Relaxed structures from a DFT study of TaCl5 adsorbed on fluorinated wurtzite ZnO(10-10), with 11.9 F per nm²

They can include metastable forms and reference structures, such as a clean host or a free molecule. Learned potentials proposed many of the starting structures, and made any amorphous part.

A slab (Cl5F32O48TaZn64), relaxed in r2SCAN+rVV10 with the first 72 atoms held:
150
Lattice="12.9027 0 0 0 10.3924 0 0 0 34" pbc="T T F"
F 0.228 5.084 5
F 6.679 5.086 5.002
F 0.231 10.291 5
F 6.679 10.28 5.001
F 3.348 4.795 5.56
F 9.8 4.792 5.567
F 3.35 9.99 5.565
F 9.803 9.985 5.575
Zn 5.143 0.086 6.165
Zn 11.598 0.092 6.163
Zn 5.142 5.278 6.165
Zn 11.596 5.282 6.166
Zn 1.609 5.006 6.352
Zn 8.059 5.004 6.354
Zn 1.609 10.204 6.354
Zn 8.057 10.197 6.355
O 4.894 1.881 6.752
O 11.345 1.885 6.753
O 4.891 7.072 6.755
O 11.343 7.074 6.755
F 1.657 1.815 6.924
F 8.106 1.809 6.923
F 1.655 7.01 6.924
F 8.105 7.008 6.924
Zn 6.365 2.623 7.646
Zn 12.816 2.628 7.646
O 0.067 4.546 7.565
O 6.515 4.541 7.564
Zn 6.362 7.818 7.645
Zn 12.815 7.821 7.645
O 0.065 9.74 7.562
O 6.511 9.736 7.564
Zn 3.394 2.386 7.68
Zn 9.843 2.387 7.68
Zn 3.392 7.582 7.68
Zn 9.842 7.583 7.68
F 2.96 4.326 7.984
F 9.396 4.321 7.989
F 2.952 9.521 7.987
F 9.393 9.515 7.994
Zn 0.012 5.168 9.414
Zn 6.463 5.165 9.413
Zn 0.011 10.362 9.412
Zn 6.462 10.361 9.413
O 0.015 1.943 9.505
O 6.466 1.941 9.506
O 0.015 7.141 9.506
O 6.466 7.138 9.506
O 3.229 1.921 9.574
O 9.68 1.92 9.573
O 3.228 7.118 9.574
O 9.68 7.115 9.574
Zn 3.212 5.186 9.766
Zn 9.664 5.185 9.766
Zn 3.213 10.382 9.767
Zn 9.664 10.382 9.767
Zn 1.595 2.583 10.441
Zn 4.875 2.57 10.447
Zn 8.046 2.583 10.441
Zn 11.327 2.569 10.447
Zn 1.595 7.781 10.441
Zn 4.876 7.765 10.447
Zn 8.047 7.78 10.441
Zn 11.326 7.766 10.447
O 1.552 4.545 10.519
O 4.884 4.542 10.481
O 8.002 4.544 10.52
O 11.336 4.541 10.481
O 1.551 9.742 10.519
O 4.884 9.737 10.481
O 8.002 9.741 10.52
O 11.336 9.738 10.481
O 4.895 1.948 12.341
O 1.547 1.973 12.309
O 7.994 1.957 12.311
O 11.346 1.962 12.342
Zn 4.897 5.183 12.344
Zn 11.367 5.191 12.335
O 7.996 7.149 12.324
O 1.566 7.177 12.329
Zn 4.907 10.362 12.35
Zn 11.346 10.38 12.34
Zn 1.573 0.009 12.366
Zn 1.558 5.213 12.365
Zn 8.013 5.183 12.379
O 4.9 7.155 12.353
O 11.344 7.165 12.352
Zn 8.014 10.384 12.377
Zn 3.223 2.611 13.031
Zn 9.659 2.601 13.043
Zn 3.232 7.799 13.087
Zn 9.657 7.778 13.074
O 3.216 4.549 13.182
O 9.706 4.541 13.167
O 3.227 9.743 13.207
O 9.687 9.719 13.193
O 6.444 4.569 13.331
O 6.46 9.689 13.307
O 0.007 9.768 13.321
Zn 0.015 2.616 13.406
Zn 6.461 2.598 13.433
O 0.009 4.587 13.352
Zn 0.017 7.804 13.413
Zn 6.47 7.727 13.472
F 9.451 1.732 14.82
F 2.953 1.79 14.826
F 9.373 6.906 14.868
F 3.159 6.951 14.906
Zn 12.809 0.127 15.142
Zn 3.384 4.953 15.08
Zn 9.866 4.961 15.066
Zn 3.363 10.24 15.095
Zn 9.852 10.175 15.084
O 6.522 1.87 15.237
Zn 6.36 5.198 15.238
Zn 12.81 5.265 15.212
Zn 6.372 10.358 15.155
O 0.067 2.034 15.265
O 0.077 7.192 15.27
O 6.489 7.132 15.387
F 8.117 4.204 15.56
F 8.126 9.559 15.794
O 4.871 4.304 15.929
F 1.661 4.465 15.915
F 1.626 9.713 15.87
O 4.851 9.68 16.009
O 11.323 4.534 16.09
O 11.356 9.784 16.054
Zn 8.054 2.352 16.44
Zn 1.603 2.451 16.486
Zn 8.064 7.563 16.543
Zn 1.521 7.718 16.485
Zn 5.124 2.556 16.608
Zn 4.979 7.88 16.584
Zn 11.576 2.728 16.66
Zn 11.6 8.002 16.654
F 3.326 2.142 17.274
F 9.786 2.234 17.261
F 9.833 7.649 17.282
F 3.17 7.72 17.346
F 6.658 2.384 17.794
F 0.213 2.556 17.831
F 5.176 6.225 17.913
F 0.162 7.761 17.868
Cl 7.951 5.495 18.097
Cl 6.766 8.547 18.369
Ta 6.194 6.321 19.569
Cl 5.645 4.244 20.235
Cl 4.482 7.453 20.545
Cl 7.763 6.85 21.128

A slab (Cl5F32O48TaZn64), relaxed in r2SCAN+rVV10 with the first 72 atoms held:
150
Lattice="12.9027 0 0 0 10.3924 0 0 0 34" pbc="T T F"
F 0.228 5.084 5
F 6.679 5.086 5.002
F 0.231 10.291 5
F 6.679 10.28 5.001
F 3.348 4.795 5.56
F 9.8 4.792 5.567
F 3.35 9.99 5.565
F 9.803 9.985 5.575
Zn 5.143 0.086 6.165
Zn 11.598 0.092 6.163
Zn 5.142 5.278 6.165
Zn 11.596 5.282 6.166
Zn 1.609 5.006 6.352
Zn 8.059 5.004 6.354
Zn 1.609 10.204 6.354
Zn 8.057 10.197 6.355
O 4.894 1.881 6.752
O 11.345 1.885 6.753
O 4.891 7.072 6.755
O 11.343 7.074 6.755
F 1.657 1.815 6.924
F 8.106 1.809 6.923
F 1.655 7.01 6.924
F 8.105 7.008 6.924
Zn 6.365 2.623 7.646
Zn 12.816 2.628 7.646
O 0.067 4.546 7.565
O 6.515 4.541 7.564
Zn 6.362 7.818 7.645
Zn 12.815 7.821 7.645
O 0.065 9.74 7.562
O 6.511 9.736 7.564
Zn 3.394 2.386 7.68
Zn 9.843 2.387 7.68
Zn 3.392 7.582 7.68
Zn 9.842 7.583 7.68
F 2.96 4.326 7.984
F 9.396 4.321 7.989
F 2.952 9.521 7.987
F 9.393 9.515 7.994
Zn 0.012 5.168 9.414
Zn 6.463 5.165 9.413
Zn 0.011 10.362 9.412
Zn 6.462 10.361 9.413
O 0.015 1.943 9.505
O 6.466 1.941 9.506
O 0.015 7.141 9.506
O 6.466 7.138 9.506
O 3.229 1.921 9.574
O 9.68 1.92 9.573
O 3.228 7.118 9.574
O 9.68 7.115 9.574
Zn 3.212 5.186 9.766
Zn 9.664 5.185 9.766
Zn 3.213 10.382 9.767
Zn 9.664 10.382 9.767
Zn 1.595 2.583 10.441
Zn 4.875 2.57 10.447
Zn 8.046 2.583 10.441
Zn 11.327 2.569 10.447
Zn 1.595 7.781 10.441
Zn 4.876 7.765 10.447
Zn 8.047 7.78 10.441
Zn 11.326 7.766 10.447
O 1.552 4.545 10.519
O 4.884 4.542 10.481
O 8.002 4.544 10.52
O 11.336 4.541 10.481
O 1.551 9.742 10.519
O 4.884 9.737 10.481
O 8.002 9.741 10.52
O 11.336 9.738 10.481
O 1.534 1.983 12.326
O 4.883 1.956 12.337
O 7.987 1.97 12.3
O 11.376 1.968 12.346
Zn 4.899 5.175 12.339
O 4.874 7.142 12.322
O 8.049 7.15 12.326
O 11.349 7.126 12.31
O 1.536 7.154 12.329
Zn 4.917 10.376 12.332
Zn 11.367 10.375 12.324
Zn 1.591 0.007 12.359
Zn 7.997 0.004 12.363
Zn 1.522 5.194 12.41
Zn 8.067 5.181 12.394
Zn 11.371 5.178 12.352
Zn 9.668 2.544 13.033
Zn 3.215 2.623 13.041
Zn 3.203 7.779 13.07
Zn 9.691 7.777 13.146
O 9.674 9.78 13.118
O 3.22 4.558 13.205
O 3.252 9.729 13.183
O 6.468 4.549 13.302
O 9.745 4.484 13.259
O 0.023 9.713 13.293
O 6.455 9.703 13.312
Zn 6.459 2.582 13.419
Zn 0.009 2.66 13.431
Zn 6.457 7.731 13.384
O 12.863 4.638 13.514
Zn 12.875 7.723 13.485
F 3.016 1.745 14.818
F 9.398 1.704 14.806
F 10.821 8.124 14.775
F 8.903 6.589 14.927
F 3.149 6.978 14.897
Zn 0.099 0.14 15.017
Zn 9.973 10.123 15
Zn 3.519 10.199 15.05
Zn 9.821 4.87 15.137
Zn 3.452 4.996 15.101
O 6.492 1.863 15.221
Zn 6.375 5.212 15.165
O 6.34 7.139 15.241
Zn 6.4 10.341 15.168
O 0.089 2.061 15.276
Zn 12.859 5.266 15.435
O 0.279 7.175 15.373
F 8.071 4.162 15.694
F 1.759 9.676 15.743
F 1.722 4.323 15.8
F 8.209 9.538 15.799
O 4.919 4.42 16.047
O 4.915 9.707 16.127
O 11.459 10.236 16.177
Zn 8.061 2.259 16.412
Zn 1.695 2.364 16.437
Zn 7.956 7.587 16.382
O 11.146 4.821 16.496
Zn 11.887 8.32 16.527
Zn 5.176 2.621 16.624
Zn 1.741 7.702 16.574
Zn 5.098 7.88 16.649
Zn 11.681 1.651 16.906
F 9.816 2.079 17.22
F 3.406 2.185 17.277
F 3.4 7.365 17.409
Cl 10.03 7.547 17.674
F 0.465 1.79 17.825
F 6.71 2.342 17.792
F 6.689 7.712 17.803
F 0.444 8.536 17.761
Cl 0.43 5.564 18.168
Ta 10.966 5.087 18.424
Cl 8.683 4.769 18.519
Cl 11.408 3.105 19.418
Cl 11.116 6.291 20.376

A slab (Cl5F32O48TaZn64), relaxed in r2SCAN+rVV10 with the first 72 atoms held:
150
Lattice="12.9027 0 0 0 10.3924 0 0 0 34" pbc="T T F"
F 0.228 5.084 5
F 6.679 5.086 5.002
F 0.231 10.291 5
F 6.679 10.28 5.001
F 3.348 4.795 5.56
F 9.8 4.792 5.567
F 3.35 9.99 5.565
F 9.803 9.985 5.575
Zn 5.143 0.086 6.165
Zn 11.598 0.092 6.163
Zn 5.142 5.278 6.165
Zn 11.596 5.282 6.166
Zn 1.609 5.006 6.352
Zn 8.059 5.004 6.354
Zn 1.609 10.204 6.354
Zn 8.057 10.197 6.355
O 4.894 1.881 6.752
O 11.345 1.885 6.753
O 4.891 7.072 6.755
O 11.343 7.074 6.755
F 1.657 1.815 6.924
F 8.106 1.809 6.923
F 1.655 7.01 6.924
F 8.105 7.008 6.924
Zn 6.365 2.623 7.646
Zn 12.816 2.628 7.646
O 0.067 4.546 7.565
O 6.515 4.541 7.564
Zn 6.362 7.818 7.645
Zn 12.815 7.821 7.645
O 0.065 9.74 7.562
O 6.511 9.736 7.564
Zn 3.394 2.386 7.68
Zn 9.843 2.387 7.68
Zn 3.392 7.582 7.68
Zn 9.842 7.583 7.68
F 2.96 4.326 7.984
F 9.396 4.321 7.989
F 2.952 9.521 7.987
F 9.393 9.515 7.994
Zn 0.012 5.168 9.414
Zn 6.463 5.165 9.413
Zn 0.011 10.362 9.412
Zn 6.462 10.361 9.413
O 0.015 1.943 9.505
O 6.466 1.941 9.506
O 0.015 7.141 9.506
O 6.466 7.138 9.506
O 3.229 1.921 9.574
O 9.68 1.92 9.573
O 3.228 7.118 9.574
O 9.68 7.115 9.574
Zn 3.212 5.186 9.766
Zn 9.664 5.185 9.766
Zn 3.213 10.382 9.767
Zn 9.664 10.382 9.767
Zn 1.595 2.583 10.441
Zn 4.875 2.57 10.447
Zn 8.046 2.583 10.441
Zn 11.327 2.569 10.447
Zn 1.595 7.781 10.441
Zn 4.876 7.765 10.447
Zn 8.047 7.78 10.441
Zn 11.326 7.766 10.447
O 1.552 4.545 10.519
O 4.884 4.542 10.481
O 8.002 4.544 10.52
O 11.336 4.541 10.481
O 1.551 9.742 10.519
O 4.884 9.737 10.481
O 8.002 9.741 10.52
O 11.336 9.738 10.481
O 1.553 1.976 12.314
O 7.986 1.963 12.323
Zn 4.918 5.173 12.347
Zn 11.354 5.18 12.343
O 4.902 7.149 12.345
O 1.552 7.167 12.309
O 7.997 7.15 12.312
O 11.351 7.154 12.342
Zn 4.904 10.372 12.347
Zn 11.359 10.38 12.341
Zn 1.553 0.013 12.364
O 4.898 1.957 12.358
O 11.337 1.964 12.351
Zn 1.573 5.206 12.366
Zn 8.019 5.185 12.381
Zn 8.024 10.388 12.376
Zn 3.226 7.805 13.04
Zn 9.664 7.793 13.042
Zn 3.221 2.609 13.052
Zn 9.654 2.589 13.065
O 3.236 4.548 13.198
O 9.694 4.528 13.208
O 3.216 9.743 13.169
O 9.699 9.73 13.185
O 6.463 4.504 13.323
O 0.014 4.561 13.325
O 0.006 9.774 13.349
O 6.462 9.768 13.332
Zn 0.014 2.594 13.416
Zn 0.019 7.805 13.411
Zn 6.468 7.797 13.438
Zn 6.462 2.541 13.479
F 9.321 1.687 14.83
F 3.005 1.753 14.849
F 9.461 6.939 14.829
F 2.961 6.969 14.829
Zn 3.393 5.031 15.083
Zn 9.882 4.988 15.098
Zn 3.356 10.179 15.066
Zn 9.852 10.153 15.089
Zn 6.365 0.02 15.226
Zn 12.792 0.06 15.211
Zn 6.379 5.188 15.169
Zn 12.85 5.297 15.153
O 0.079 1.98 15.269
O 6.535 7.092 15.252
O 0.088 7.208 15.264
O 6.486 1.948 15.4
F 8.106 9.469 15.692
F 8.142 4.381 15.807
F 1.669 4.451 15.863
O 4.857 9.528 15.878
F 1.651 9.663 15.917
O 4.866 4.502 16.038
O 11.381 4.6 16.078
O 11.321 9.688 16.079
Zn 1.618 2.455 16.448
Zn 8.106 2.384 16.5
Zn 8.067 7.564 16.45
Zn 1.612 7.653 16.49
Zn 5.134 7.813 16.629
Zn 5.091 2.726 16.683
Zn 11.676 2.814 16.66
Zn 11.582 7.887 16.655
F 9.892 2.378 17.199
F 3.314 2.281 17.294
F 3.339 7.378 17.276
F 9.792 7.404 17.276
F 7.902 0.627 17.799
F 0.278 2.585 17.839
F 0.217 7.729 17.829
F 6.673 7.672 17.802
Cl 6.727 3.192 18.367
Cl 5.165 0.276 18.71
Ta 7.236 0.849 19.639
Cl 9.233 1.86 20.14
Cl 7.751 9.197 20.395
Cl 6.2 1.763 21.452

A slab (Cl5F32O48TaZn64), relaxed in r2SCAN+rVV10 with the first 72 atoms held:
150
Lattice="12.9027 0 0 0 10.3924 0 0 0 34" pbc="T T F"
F 0.228 5.084 5
F 6.679 5.086 5.002
F 0.231 10.291 5
F 6.679 10.28 5.001
F 3.348 4.795 5.56
F 9.8 4.792 5.567
F 3.35 9.99 5.565
F 9.803 9.985 5.575
Zn 5.143 0.086 6.165
Zn 11.598 0.092 6.163
Zn 5.142 5.278 6.165
Zn 11.596 5.282 6.166
Zn 1.609 5.006 6.352
Zn 8.059 5.004 6.354
Zn 1.609 10.204 6.354
Zn 8.057 10.197 6.355
O 4.894 1.881 6.752
O 11.345 1.885 6.753
O 4.891 7.072 6.755
O 11.343 7.074 6.755
F 1.657 1.815 6.924
F 8.106 1.809 6.923
F 1.655 7.01 6.924
F 8.105 7.008 6.924
Zn 6.365 2.623 7.646
Zn 12.816 2.628 7.646
O 0.067 4.546 7.565
O 6.515 4.541 7.564
Zn 6.362 7.818 7.645
Zn 12.815 7.821 7.645
O 0.065 9.74 7.562
O 6.511 9.736 7.564
Zn 3.394 2.386 7.68
Zn 9.843 2.387 7.68
Zn 3.392 7.582 7.68
Zn 9.842 7.583 7.68
F 2.96 4.326 7.984
F 9.396 4.321 7.989
F 2.952 9.521 7.987
F 9.393 9.515 7.994
Zn 0.012 5.168 9.414
Zn 6.463 5.165 9.413
Zn 0.011 10.362 9.412
Zn 6.462 10.361 9.413
O 0.015 1.943 9.505
O 6.466 1.941 9.506
O 0.015 7.141 9.506
O 6.466 7.138 9.506
O 3.229 1.921 9.574
O 9.68 1.92 9.573
O 3.228 7.118 9.574
O 9.68 7.115 9.574
Zn 3.212 5.186 9.766
Zn 9.664 5.185 9.766
Zn 3.213 10.382 9.767
Zn 9.664 10.382 9.767
Zn 1.595 2.583 10.441
Zn 4.875 2.57 10.447
Zn 8.046 2.583 10.441
Zn 11.327 2.569 10.447
Zn 1.595 7.781 10.441
Zn 4.876 7.765 10.447
Zn 8.047 7.78 10.441
Zn 11.326 7.766 10.447
O 1.552 4.545 10.519
O 4.884 4.542 10.481
O 8.002 4.544 10.52
O 11.336 4.541 10.481
O 1.551 9.742 10.519
O 4.884 9.737 10.481
O 8.002 9.741 10.52
O 11.336 9.738 10.481
O 4.897 1.949 12.342
O 1.549 1.973 12.309
O 7.994 1.956 12.311
O 11.347 1.962 12.342
Zn 4.897 5.182 12.344
Zn 11.367 5.191 12.335
O 1.563 7.176 12.325
O 7.994 7.151 12.326
Zn 4.91 10.364 12.349
Zn 11.348 10.38 12.34
Zn 1.574 0.01 12.366
Zn 1.559 5.212 12.366
Zn 8.014 5.185 12.378
O 4.899 7.156 12.357
O 11.342 7.165 12.351
Zn 8.016 10.383 12.379
Zn 3.224 2.611 13.034
Zn 9.66 2.601 13.042
Zn 3.229 7.8 13.081
Zn 9.657 7.78 13.075
O 3.217 4.549 13.183
O 9.705 4.541 13.167
O 3.23 9.743 13.206
O 9.69 9.72 13.197
O 6.445 4.572 13.332
O 6.461 9.691 13.309
O 0.009 9.766 13.32
Zn 0.016 2.617 13.406
Zn 6.463 2.6 13.433
O 0.009 4.587 13.352
Zn 0.016 7.801 13.413
Zn 6.469 7.73 13.476
F 9.45 1.734 14.821
F 2.959 1.787 14.829
F 3.108 6.949 14.896
F 9.371 6.903 14.869
Zn 12.82 0.125 15.14
Zn 3.38 4.961 15.081
Zn 9.867 4.958 15.066
Zn 3.371 10.236 15.093
Zn 9.861 10.178 15.088
O 6.523 1.876 15.239
Zn 6.359 5.204 15.238
Zn 12.806 5.265 15.213
Zn 6.378 10.363 15.156
O 0.073 2.033 15.263
O 0.073 7.191 15.27
O 6.492 7.137 15.394
F 8.115 4.211 15.566
F 8.132 9.559 15.791
O 4.868 4.313 15.928
F 1.659 4.466 15.917
F 1.635 9.702 15.865
O 4.858 9.688 16.015
O 11.323 4.525 16.09
O 11.365 9.798 16.062
Zn 8.055 2.358 16.442
Zn 1.605 2.453 16.486
Zn 8.08 7.562 16.539
Zn 1.543 7.705 16.471
Zn 5.123 2.564 16.606
Zn 5.01 7.895 16.617
Zn 11.577 2.719 16.658
Zn 11.621 8.014 16.658
F 3.328 2.151 17.277
F 9.787 2.23 17.263
F 3.195 7.695 17.339
F 9.849 7.663 17.277
F 6.659 2.406 17.795
F 0.213 2.549 17.829
F 5.207 6.211 17.942
F 0.191 7.77 17.862
Cl 7.987 5.507 18.11
Cl 6.774 8.555 18.366
Ta 6.231 6.322 19.588
Cl 5.716 4.249 20.287
Cl 4.515 7.449 20.565
Cl 7.808 6.899 21.124

A slab (Cl5F32O48TaZn64), relaxed in r2SCAN+rVV10 with the first 72 atoms held:
150
Lattice="12.9027 0 0 0 10.3924 0 0 0 34" pbc="T T F"
F 0.228 5.084 5
F 6.679 5.086 5.002
F 0.231 10.291 5
F 6.679 10.28 5.001
F 3.348 4.795 5.56
F 9.8 4.792 5.567
F 3.35 9.99 5.565
F 9.803 9.985 5.575
Zn 5.143 0.086 6.165
Zn 11.598 0.092 6.163
Zn 5.142 5.278 6.165
Zn 11.596 5.282 6.166
Zn 1.609 5.006 6.352
Zn 8.059 5.004 6.354
Zn 1.609 10.204 6.354
Zn 8.057 10.197 6.355
O 4.894 1.881 6.752
O 11.345 1.885 6.753
O 4.891 7.072 6.755
O 11.343 7.074 6.755
F 1.657 1.815 6.924
F 8.106 1.809 6.923
F 1.655 7.01 6.924
F 8.105 7.008 6.924
Zn 6.365 2.623 7.646
Zn 12.816 2.628 7.646
O 0.067 4.546 7.565
O 6.515 4.541 7.564
Zn 6.362 7.818 7.645
Zn 12.815 7.821 7.645
O 0.065 9.74 7.562
O 6.511 9.736 7.564
Zn 3.394 2.386 7.68
Zn 9.843 2.387 7.68
Zn 3.392 7.582 7.68
Zn 9.842 7.583 7.68
F 2.96 4.326 7.984
F 9.396 4.321 7.989
F 2.952 9.521 7.987
F 9.393 9.515 7.994
Zn 0.012 5.168 9.414
Zn 6.463 5.165 9.413
Zn 0.011 10.362 9.412
Zn 6.462 10.361 9.413
O 0.015 1.943 9.505
O 6.466 1.941 9.506
O 0.015 7.141 9.506
O 6.466 7.138 9.506
O 3.229 1.921 9.574
O 9.68 1.92 9.573
O 3.228 7.118 9.574
O 9.68 7.115 9.574
Zn 3.212 5.186 9.766
Zn 9.664 5.185 9.766
Zn 3.213 10.382 9.767
Zn 9.664 10.382 9.767
Zn 1.595 2.583 10.441
Zn 4.875 2.57 10.447
Zn 8.046 2.583 10.441
Zn 11.327 2.569 10.447
Zn 1.595 7.781 10.441
Zn 4.876 7.765 10.447
Zn 8.047 7.78 10.441
Zn 11.326 7.766 10.447
O 1.552 4.545 10.519
O 4.884 4.542 10.481
O 8.002 4.544 10.52
O 11.336 4.541 10.481
O 1.551 9.742 10.519
O 4.884 9.737 10.481
O 8.002 9.741 10.52
O 11.336 9.738 10.481
Zn 1.588 0.084 12.322
O 8.035 1.942 12.31
O 4.882 1.958 12.314
Zn 4.904 5.2 12.325
Zn 11.323 5.162 12.343
O 7.983 7.133 12.29
O 1.541 7.155 12.311
O 4.883 7.167 12.339
Zn 4.966 10.39 12.311
O 1.527 2.043 12.362
O 11.336 1.954 12.374
Zn 1.538 5.189 12.375
Zn 8.026 5.162 12.386
O 11.357 7.142 12.363
Zn 8.086 10.365 12.417
Zn 11.302 10.374 12.356
Zn 3.24 2.656 13.027
Zn 3.208 7.844 12.992
Zn 9.646 7.694 13.087
O 3.251 9.786 13.126
Zn 9.659 2.543 13.246
O 9.689 4.522 13.179
O 3.223 4.591 13.194
O 0.033 9.752 13.23
O 6.431 4.517 13.283
O 9.728 9.622 13.287
O 6.476 9.715 13.309
Zn 6.477 2.549 13.395
O 12.875 4.64 13.438
Zn 6.476 7.746 13.438
Zn 0.022 7.8 13.407
Zn 12.844 2.652 13.488
F 8.937 1.375 14.811
F 9.185 6.709 14.779
F 2.967 7.062 14.814
F 3.222 1.833 14.863
Zn 0.16 0.03 15.006
F 10.804 3.039 15.04
Zn 3.586 10.202 14.969
Zn 9.855 4.859 15.129
Zn 3.445 5.145 15.054
Zn 6.377 5.153 15.149
O 6.252 1.915 15.222
Zn 12.892 5.513 15.177
Zn 9.769 9.96 15.244
Zn 6.34 10.388 15.166
O 0.279 1.953 15.333
O 6.477 7.067 15.262
O 0.145 7.437 15.368
F 8.07 4.054 15.515
F 1.662 4.503 15.721
F 1.852 9.74 15.727
F 7.947 9.488 15.841
O 4.844 4.552 16.063
O 4.887 9.642 16.111
O 11.486 10.249 16.065
Zn 1.781 2.528 16.238
O 11.332 5.359 16.341
Zn 7.809 2.248 16.431
Zn 11.417 1.801 16.474
Zn 8.091 7.448 16.476
Zn 1.783 7.793 16.505
Zn 4.983 2.732 16.592
F 9.93 8.226 16.556
Zn 5.208 7.846 16.655
Zn 11.861 8.427 16.839
F 3.445 7.293 17.282
F 3.202 2.407 17.398
F 12.06 3.294 17.712
Cl 9.498 1.638 17.786
F 6.455 2.54 17.805
F 6.743 7.704 17.831
F 0.631 8.707 17.754
Cl 8.951 5.411 17.894
Ta 11.426 5.146 18.21
Cl 0.83 5.532 18.397
Cl 11.253 7.363 19.033
Cl 10.863 4.146 20.197

A slab (F32O48Zn64), relaxed in r2SCAN+rVV10 with the first 72 atoms held:
144
Lattice="12.9027 0 0 0 10.3924 0 0 0 30" pbc="T T F"
F 0.228 5.084 5
F 6.679 5.086 5.002
F 0.231 10.291 5
F 6.679 10.28 5.001
F 3.348 4.795 5.56
F 9.8 4.792 5.567
F 3.35 9.99 5.565
F 9.803 9.985 5.575
Zn 5.143 0.086 6.165
Zn 11.598 0.092 6.163
Zn 5.142 5.278 6.165
Zn 11.596 5.282 6.166
Zn 1.609 5.006 6.352
Zn 8.059 5.004 6.354
Zn 1.609 10.204 6.354
Zn 8.057 10.197 6.355
O 4.894 1.881 6.752
O 11.345 1.885 6.753
O 4.891 7.072 6.755
O 11.343 7.074 6.755
F 1.657 1.815 6.924
F 8.106 1.809 6.923
F 1.655 7.01 6.924
F 8.105 7.008 6.924
Zn 6.365 2.623 7.646
Zn 12.816 2.628 7.646
O 0.067 4.546 7.565
O 6.515 4.541 7.564
Zn 6.362 7.818 7.645
Zn 12.815 7.821 7.645
O 0.065 9.74 7.562
O 6.511 9.736 7.564
Zn 3.394 2.386 7.68
Zn 9.843 2.387 7.68
Zn 3.392 7.582 7.68
Zn 9.842 7.583 7.68
F 2.96 4.326 7.984
F 9.396 4.321 7.989
F 2.952 9.521 7.987
F 9.393 9.515 7.994
Zn 0.012 5.168 9.414
Zn 6.463 5.165 9.413
Zn 0.011 10.362 9.412
Zn 6.462 10.361 9.413
O 0.015 1.943 9.505
O 6.466 1.941 9.506
O 0.015 7.141 9.506
O 6.466 7.138 9.506
O 3.229 1.921 9.574
O 9.68 1.92 9.573
O 3.228 7.118 9.574
O 9.68 7.115 9.574
Zn 3.212 5.186 9.766
Zn 9.664 5.185 9.766
Zn 3.213 10.382 9.767
Zn 9.664 10.382 9.767
Zn 1.595 2.583 10.441
Zn 4.875 2.57 10.447
Zn 8.046 2.583 10.441
Zn 11.327 2.569 10.447
Zn 1.595 7.781 10.441
Zn 4.876 7.765 10.447
Zn 8.047 7.78 10.441
Zn 11.326 7.766 10.447
O 1.552 4.545 10.519
O 4.884 4.542 10.481
O 8.002 4.544 10.52
O 11.336 4.541 10.481
O 1.551 9.742 10.519
O 4.884 9.737 10.481
O 8.002 9.741 10.52
O 11.336 9.738 10.481
O 4.85 1.941 12.346
O 11.305 1.949 12.331
O 1.545 1.974 12.298
O 8.004 1.965 12.306
Zn 11.326 5.193 12.328
O 8.047 7.129 12.279
O 1.633 7.161 12.345
O 11.323 7.152 12.297
Zn 11.347 10.368 12.34
Zn 1.602 0.006 12.384
Zn 8.074 0.006 12.357
Zn 1.608 5.191 12.403
Zn 4.876 5.156 12.374
Zn 7.98 5.181 12.374
O 4.893 7.134 12.385
Zn 4.872 10.345 12.363
Zn 9.654 2.637 13.042
Zn 3.196 2.593 13.092
Zn 9.662 7.768 13.104
O 9.664 4.568 13.223
Zn 3.27 7.832 13.199
O 9.701 9.718 13.232
O 6.501 9.764 13.245
O 6.436 4.44 13.326
O 12.894 4.551 13.276
Zn 0.001 7.797 13.29
O 0.014 9.765 13.316
O 3.222 9.767 13.269
Zn 6.446 2.466 13.42
Zn 12.89 2.587 13.357
O 3.249 4.533 13.356
Zn 6.508 7.804 13.391
F 2.777 1.672 14.818
F 9.34 1.76 14.809
F 9.88 7.008 14.927
Zn 9.807 4.995 15.117
Zn 6.498 5.193 15.11
Zn 12.652 5.22 15.109
O 7.118 7.041 15.063
F 2.798 7.087 15.105
O 12.72 7.145 15.105
Zn 9.862 10.233 15.104
Zn 12.799 0.082 15.153
O 12.898 2.001 15.211
Zn 6.308 10.235 15.163
O 6.433 1.788 15.281
Zn 3.424 4.987 15.27
Zn 3.442 10.138 15.266
O 4.929 8.978 15.447
F 8.12 4.253 15.848
F 1.533 4.63 15.803
F 1.615 9.609 15.902
F 8.13 9.738 15.952
O 11.265 4.462 16.11
O 4.959 5.526 16.149
O 11.338 9.751 16.087
Zn 1.317 7.661 16.2
Zn 1.605 2.585 16.28
Zn 5.362 7.377 16.307
Zn 8.057 2.296 16.448
Zn 8.195 7.704 16.505
Zn 11.466 7.895 16.53
Zn 5.101 2.237 16.731
Zn 11.589 2.67 16.659
F 3.46 3.288 16.654
F 3.97 0.716 16.94
F 9.809 2.089 17.245
F 9.815 7.487 17.438
F 0.344 2.553 17.727
F 0.198 7.641 17.699
F 6.682 7.769 17.696
F 6.658 2.568 17.782
